Relaxed surfaces of ON2Sc3 (Immm)

Miller indices refer to the conventional cell with roughly a = 3.2 Å, b = 9.5 Å, c = 4.5 Å. A slab's termination, or an adsorbate's site, needn't be the most stable one. Unless it was free, the lattice is the bulk crystal's, which may come from another functional.

A (001) slab (8 N, 4 O and 12 Sc atoms), relaxed in RPBE:
24
Lattice="3.2016 0 0 0 9.6266 0 0 0 21.6865" pbc="T T F"
O 0 0 7.436
Sc 1.601 1.687 7.546
N 0 3.198 7.458
Sc 1.601 4.813 7.52
N 0 6.428 7.458
Sc 1.601 7.94 7.546
Sc 0 0 9.71
N 1.601 1.606 9.684
Sc 0 3.157 9.737
O 1.601 4.813 9.687
Sc 0 6.47 9.737
N 1.601 8.02 9.684
Sc 1.601 1.657 11.949
Sc 1.601 7.97 11.949
O 0 0 12
N 0 3.207 12.002
Sc 1.601 4.813 11.976
N 0 6.42 12.002
Sc 0 3.127 14.141
Sc 0 6.5 14.141
Sc 0 0 14.166
N 1.601 1.615 14.228
N 1.601 8.011 14.228
O 1.601 4.813 14.251

A (001) slab with O added as an adsorbate (16 N, 9 O and 24 Sc atoms), relaxed in RPBE with the first 24 atoms held:
49
Lattice="6.4033 0 0 0 9.6266 0 0 0 21.6865" pbc="T T F"
O 0 0 6.186
O 3.202 0 6.186
N 0 3.198 6.208
N 3.202 3.198 6.208
N 0 6.428 6.208
N 3.202 6.428 6.208
Sc 1.601 1.687 6.296
Sc 4.802 1.687 6.296
Sc 1.601 4.813 6.27
Sc 4.802 4.813 6.27
Sc 1.601 7.94 6.296
Sc 4.802 7.94 6.296
N 1.601 1.606 8.434
N 4.802 1.606 8.434
O 1.601 4.813 8.437
O 4.802 4.813 8.437
N 1.601 8.02 8.434
N 4.802 8.02 8.434
Sc 0 0 8.46
Sc 3.202 0 8.46
Sc 0 3.157 8.487
Sc 3.202 3.157 8.487
Sc 0 6.47 8.487
Sc 3.202 6.47 8.487
Sc 1.572 1.677 10.747
Sc 4.832 1.677 10.747
N 0 3.225 10.737
N 3.202 3.179 10.72
Sc 1.582 4.813 10.726
Sc 4.821 4.813 10.726
N 0 6.402 10.737
N 3.202 6.448 10.72
Sc 1.572 7.949 10.747
Sc 4.832 7.949 10.747
O 0 0 10.791
O 3.202 0 10.768
O 1.793 4.813 12.768
O 4.61 4.813 12.768
Sc 3.202 3.139 12.884
Sc 3.202 6.487 12.884
Sc 0 0 12.979
Sc 3.202 0 12.955
N 1.609 1.616 12.994
N 4.795 1.616 12.994
N 1.609 8.011 12.994
N 4.795 8.011 12.994
Sc 0 3.309 13.241
Sc 0 6.318 13.241
O 0 4.813 14.536

A (001) slab (16 N, 8 O and 24 Sc atoms), relaxed in RPBE with the first 24 atoms held:
48
Lattice="6.4033 0 0 0 9.6266 0 0 0 21.6865" pbc="T T F"
O 0 0 6.186
O 3.202 0 6.186
N 0 3.198 6.208
N 3.202 3.198 6.208
N 0 6.428 6.208
N 3.202 6.428 6.208
Sc 1.601 1.687 6.296
Sc 4.802 1.687 6.296
Sc 1.601 4.813 6.27
Sc 4.802 4.813 6.27
Sc 1.601 7.94 6.296
Sc 4.802 7.94 6.296
N 1.601 1.606 8.434
N 4.802 1.606 8.434
O 1.601 4.813 8.437
O 4.802 4.813 8.437
N 1.601 8.02 8.434
N 4.802 8.02 8.434
Sc 0 0 8.46
Sc 3.202 0 8.46
Sc 0 3.157 8.487
Sc 3.202 3.157 8.487
Sc 0 6.47 8.487
Sc 3.202 6.47 8.487
Sc 1.601 1.657 10.701
Sc 4.802 1.657 10.701
Sc 1.601 4.813 10.727
Sc 4.802 4.813 10.727
Sc 1.601 7.97 10.701
Sc 4.802 7.97 10.701
O 0 0 10.752
O 3.202 0 10.751
N 0 3.207 10.753
N 3.202 3.207 10.754
N 0 6.42 10.753
N 3.202 6.419 10.754
Sc 0 0 12.918
Sc 3.202 0 12.918
Sc 0 3.128 12.891
Sc 3.202 3.128 12.891
Sc 0 6.498 12.891
Sc 3.202 6.499 12.891
N 1.601 1.615 12.982
N 4.802 1.615 12.982
O 1.601 4.813 13.002
O 4.802 4.813 13.002
N 1.601 8.011 12.982
N 4.802 8.011 12.982
